Relaxed structures: P4/nmm BiOBr(001) on P42/mnm SnO2(100)

5 cells of BiOBr(001) on 5 of SnO2(100), with [110] along [01-1]; the film is strained by +3.5% and −4.5% in the plane and +1.5% along its normal. The learned potential PET-MAD placed the film on the substrate, for up to three pairs of terminations. DFT then relaxed up to 6 Å on each side of the interface, with the rest of the substrate held and the rest of the film rigid, and the same atoms of each slab alone.

The interface (30 Bi, 30 Br, 110 O and 40 Sn atoms), relaxed in r2SCAN+rVV10:
210
Lattice="3.2048 4.7519 0 -9.6145 9.5039 0 0 0 57.6" pbc="T T F"
O -0.001 1.725 6.987
O -6.41 6.477 6.987
O -3.206 6.477 6.987
O -0.001 6.477 6.987
O -6.41 11.229 6.987
Sn -1.603 2.321 8.021
Sn -4.808 7.073 8.021
Sn -1.604 7.073 8.021
Sn -8.013 11.825 8.021
Sn -4.808 11.825 8.021
O -3.205 3.425 8.88
O 0 3.425 8.88
O -6.41 8.177 8.88
O -3.205 8.177 8.88
O -6.41 12.929 8.88
O -4.809 5.725 9.538
O -1.604 5.725 9.538
O 1.601 5.725 9.538
O -8.013 10.477 9.538
O -4.809 10.477 9.538
Sn -0.001 0.005 10.423
Sn -3.206 4.757 10.423
Sn -0.001 4.757 10.423
Sn -6.411 9.509 10.423
Sn -3.206 9.509 10.423
O -1.604 3.822 11.331
O 1.601 3.822 11.331
O -8.013 8.574 11.331
O -4.809 8.574 11.331
O -1.604 8.574 11.331
O 0 1.451 11.882
O -3.205 6.203 11.882
O 0 6.203 11.882
O -6.41 10.955 11.882
O -3.205 10.955 11.882
Sn -1.602 2.376 12.795
Sn 1.602 2.376 12.795
Sn -4.807 7.128 12.795
Sn -1.602 7.128 12.795
Sn -4.807 11.88 12.795
O -3.205 3.3 13.719
O 0 3.3 13.719
O -6.41 8.052 13.719
O -3.205 8.052 13.719
O -6.41 12.803 13.719
O -4.807 5.676 14.247
O -1.602 5.676 14.247
O 1.602 5.676 14.247
O -8.012 10.427 14.247
O -4.807 10.427 14.247
Sn 0 0 15.171
Sn -3.205 4.752 15.171
Sn 0 4.752 15.171
Sn -6.41 9.504 15.171
Sn -3.205 9.504 15.171
O -1.602 3.828 16.095
O 1.602 3.828 16.095
O -8.012 8.58 16.095
O -4.807 8.58 16.095
O -1.602 8.58 16.095
O 0 1.452 16.623
O -3.205 6.204 16.623
O 0 6.204 16.623
O -6.41 10.956 16.623
O -3.205 10.956 16.623
Sn -1.602 2.376 17.547
Sn 1.602 2.376 17.547
Sn -4.807 7.128 17.547
Sn -1.602 7.128 17.547
Sn -4.807 11.88 17.547
O -3.205 3.3 18.471
O 0 3.3 18.471
O -6.41 8.052 18.471
O -3.205 8.052 18.471
O -6.41 12.803 18.471
O -4.807 5.676 18.999
O -1.602 5.676 18.999
O 1.602 5.676 18.999
O -8.012 10.427 18.999
O -4.807 10.427 18.999
Sn 0 0 19.923
Sn -3.205 4.752 19.923
Sn 0 4.752 19.923
Sn -6.41 9.504 19.923
Sn -3.205 9.504 19.923
O -1.604 3.822 20.835
O 1.6 3.819 20.826
O -8.011 8.571 20.824
O -4.804 8.575 20.833
O -1.601 8.577 20.839
O -0.004 1.434 21.396
O -3.199 6.195 21.39
O 0.001 6.191 21.398
O -6.411 10.939 21.386
O -3.198 10.945 21.383
Sn -1.605 2.382 22.298
Sn 1.602 2.38 22.285
Sn -4.802 7.133 22.29
Sn -1.602 7.135 22.301
Sn -4.802 11.882 22.279
O -6.405 12.866 23.136
O -3.205 3.355 23.191
O 0 3.36 23.16
O -6.404 8.109 23.156
O -3.203 8.107 23.188
O -4.805 5.808 23.837
O -8.009 10.569 23.844
O -4.806 10.561 23.826
O -1.599 5.809 23.851
O 1.607 5.821 23.864
Sn -3.203 4.701 24.702
Sn 0.013 4.681 24.688
Sn -6.411 9.447 24.67
Sn -3.211 9.462 24.692
Sn -6.397 14.18 24.666
O 1.627 3.987 25.648
O -1.588 4.077 25.72
O -8.005 8.759 25.657
O -4.821 8.848 25.716
O -1.613 8.868 25.741
Br -4.418 11.414 28.335
Br 0.657 4.845 28.445
Br -3.769 7.567 28.395
Br -8.287 10.557 28.361
Br -3.16 3.813 28.469
Bi -0.922 2.424 30.01
Bi -1.551 6.215 30.021
Bi -6.02 9.057 29.958
Bi -2.173 10.005 29.989
Bi -6.681 12.868 29.971
O 1.033 2.898 31.22
O -3.486 5.729 31.248
O -5.718 7.165 31.237
O -7.952 8.591 31.192
O -4.126 9.529 31.209
O -6.351 10.967 31.219
O -1.227 4.309 31.291
O 2.626 5.262 31.253
O 0.379 6.692 31.255
O -1.876 8.115 31.282
Bi -3.153 3.836 32.518
Bi 0.703 4.786 32.502
Bi -3.8 7.64 32.493
Bi -8.271 10.487 32.468
Bi -4.433 11.441 32.462
Br -0.907 2.411 34.069
Br -1.548 6.212 34.069
Br -6.035 9.063 34.069
Br -2.189 10.014 34.069
Br -6.676 12.865 34.069
Br -3.15 3.844 36.671
Br 0.696 4.794 36.671
Br -3.79 7.646 36.671
Br -8.277 10.497 36.671
Br -4.431 11.447 36.671
Bi -0.906 2.417 38.247
Bi -1.547 6.218 38.247
Bi -6.034 9.069 38.247
Bi -2.188 10.02 38.247
Bi -6.675 12.871 38.247
O 1.016 2.892 39.49
O -1.227 4.316 39.519
O 2.619 5.266 39.519
O -3.471 5.743 39.49
O 0.375 6.693 39.49
O -5.714 7.167 39.519
O -1.868 8.117 39.519
O -7.958 8.594 39.49
O -4.112 9.545 39.49
O -6.354 10.968 39.519
Bi -3.147 3.842 40.761
Bi 0.698 4.793 40.761
Bi -3.789 7.644 40.761
Bi -8.275 10.495 40.761
Bi -4.429 11.445 40.761
Br -0.907 2.411 42.339
Br -1.548 6.212 42.339
Br -6.035 9.063 42.339
Br -2.189 10.014 42.339
Br -6.676 12.865 42.339
Br -3.15 3.844 44.941
Br 0.696 4.794 44.941
Br -3.79 7.646 44.941
Br -8.277 10.497 44.941
Br -4.431 11.447 44.941
Bi -0.907 2.42 46.506
Bi -1.548 6.222 46.506
Bi -6.034 9.073 46.506
Bi -2.189 10.023 46.506
Bi -6.676 12.874 46.506
O 1.015 2.894 47.74
O -3.471 5.745 47.74
O 0.374 6.695 47.74
O -7.958 8.596 47.74
O -4.112 9.546 47.74
O -1.228 4.319 47.775
O 2.618 5.27 47.775
O -5.714 7.17 47.775
O -1.869 8.121 47.775
O -6.355 10.972 47.775
Bi -3.152 3.842 49.008
Bi 0.694 4.793 49.008
Bi -3.793 7.644 49.008
Bi -8.28 10.495 49.008
Bi -4.434 11.445 49.008
Br -0.908 2.42 50.621
Br -1.549 6.221 50.621
Br -6.036 9.072 50.621
Br -2.19 10.023 50.621
Br -6.677 12.874 50.621

The strained slab of P4/nmm BiOBr(001) alone (30 Bi, 30 Br and 30 O atoms), relaxed in r2SCAN+rVV10:
90
Lattice="3.2048 4.7519 0 -9.6145 9.5039 0 0 0 35.84" pbc="T T F"
Br -3.144 3.833 6.802
Br 0.702 4.783 6.802
Br -3.785 7.634 6.802
Br -8.272 10.486 6.802
Br -4.426 11.436 6.802
Bi -0.9 2.407 8.415
Bi -1.541 6.209 8.415
Bi -6.027 9.06 8.415
Bi -2.182 10.01 8.415
Bi -6.668 12.861 8.415
O 1.024 2.883 9.649
O -3.463 5.735 9.649
O 0.383 6.685 9.649
O -7.95 8.586 9.649
O -4.104 9.536 9.649
O -1.22 4.309 9.683
O 2.626 5.26 9.683
O -5.707 7.161 9.683
O -1.861 8.111 9.683
O -6.347 10.962 9.683
Bi -3.141 3.836 10.918
Bi 0.705 4.787 10.918
Bi -3.782 7.638 10.918
Bi -8.269 10.489 10.918
Bi -4.423 11.439 10.918
Br -0.899 2.407 12.486
Br -1.54 6.209 12.486
Br -6.027 9.06 12.486
Br -2.181 10.01 12.486
Br -6.667 12.862 12.486
Br -3.141 3.84 15.088
Br 0.704 4.791 15.088
Br -3.782 7.642 15.088
Br -8.269 10.493 15.088
Br -4.423 11.444 15.088
Bi -0.898 2.413 16.663
Bi -1.539 6.215 16.663
Bi -6.026 9.066 16.663
Bi -2.18 10.016 16.663
Bi -6.667 12.867 16.663
O 1.024 2.888 17.906
O -1.219 4.312 17.935
O 2.627 5.262 17.935
O -3.463 5.739 17.906
O 0.383 6.69 17.906
O -5.705 7.163 17.935
O -1.86 8.114 17.935
O -7.95 8.591 17.906
O -4.104 9.541 17.906
O -6.346 10.965 17.935
Bi -3.139 3.839 19.177
Bi 0.706 4.789 19.177
Bi -3.78 7.64 19.177
Bi -8.267 10.491 19.177
Bi -4.421 11.442 19.177
Br -0.899 2.407 20.756
Br -1.54 6.209 20.756
Br -6.027 9.06 20.756
Br -2.181 10.01 20.756
Br -6.667 12.862 20.756
Br -3.141 3.84 23.358
Br 0.704 4.791 23.358
Br -3.782 7.642 23.358
Br -8.269 10.493 23.358
Br -4.423 11.444 23.358
Bi -0.899 2.417 24.922
Bi -1.54 6.218 24.922
Bi -6.026 9.069 24.922
Bi -2.181 10.02 24.922
Bi -6.667 12.871 24.922
O 1.023 2.89 26.156
O -1.219 4.316 26.191
O 2.626 5.266 26.191
O -3.463 5.741 26.156
O 0.382 6.692 26.156
O -5.706 7.167 26.191
O -1.86 8.117 26.191
O -7.95 8.592 26.156
O -4.104 9.543 26.156
O -6.347 10.968 26.191
Bi -3.144 3.839 27.425
Bi 0.702 4.789 27.425
Bi -3.785 7.64 27.425
Bi -8.271 10.491 27.425
Bi -4.426 11.442 27.425
Br -0.9 2.416 29.038
Br -1.541 6.218 29.038
Br -6.028 9.069 29.038
Br -2.182 10.019 29.038
Br -6.669 12.87 29.038
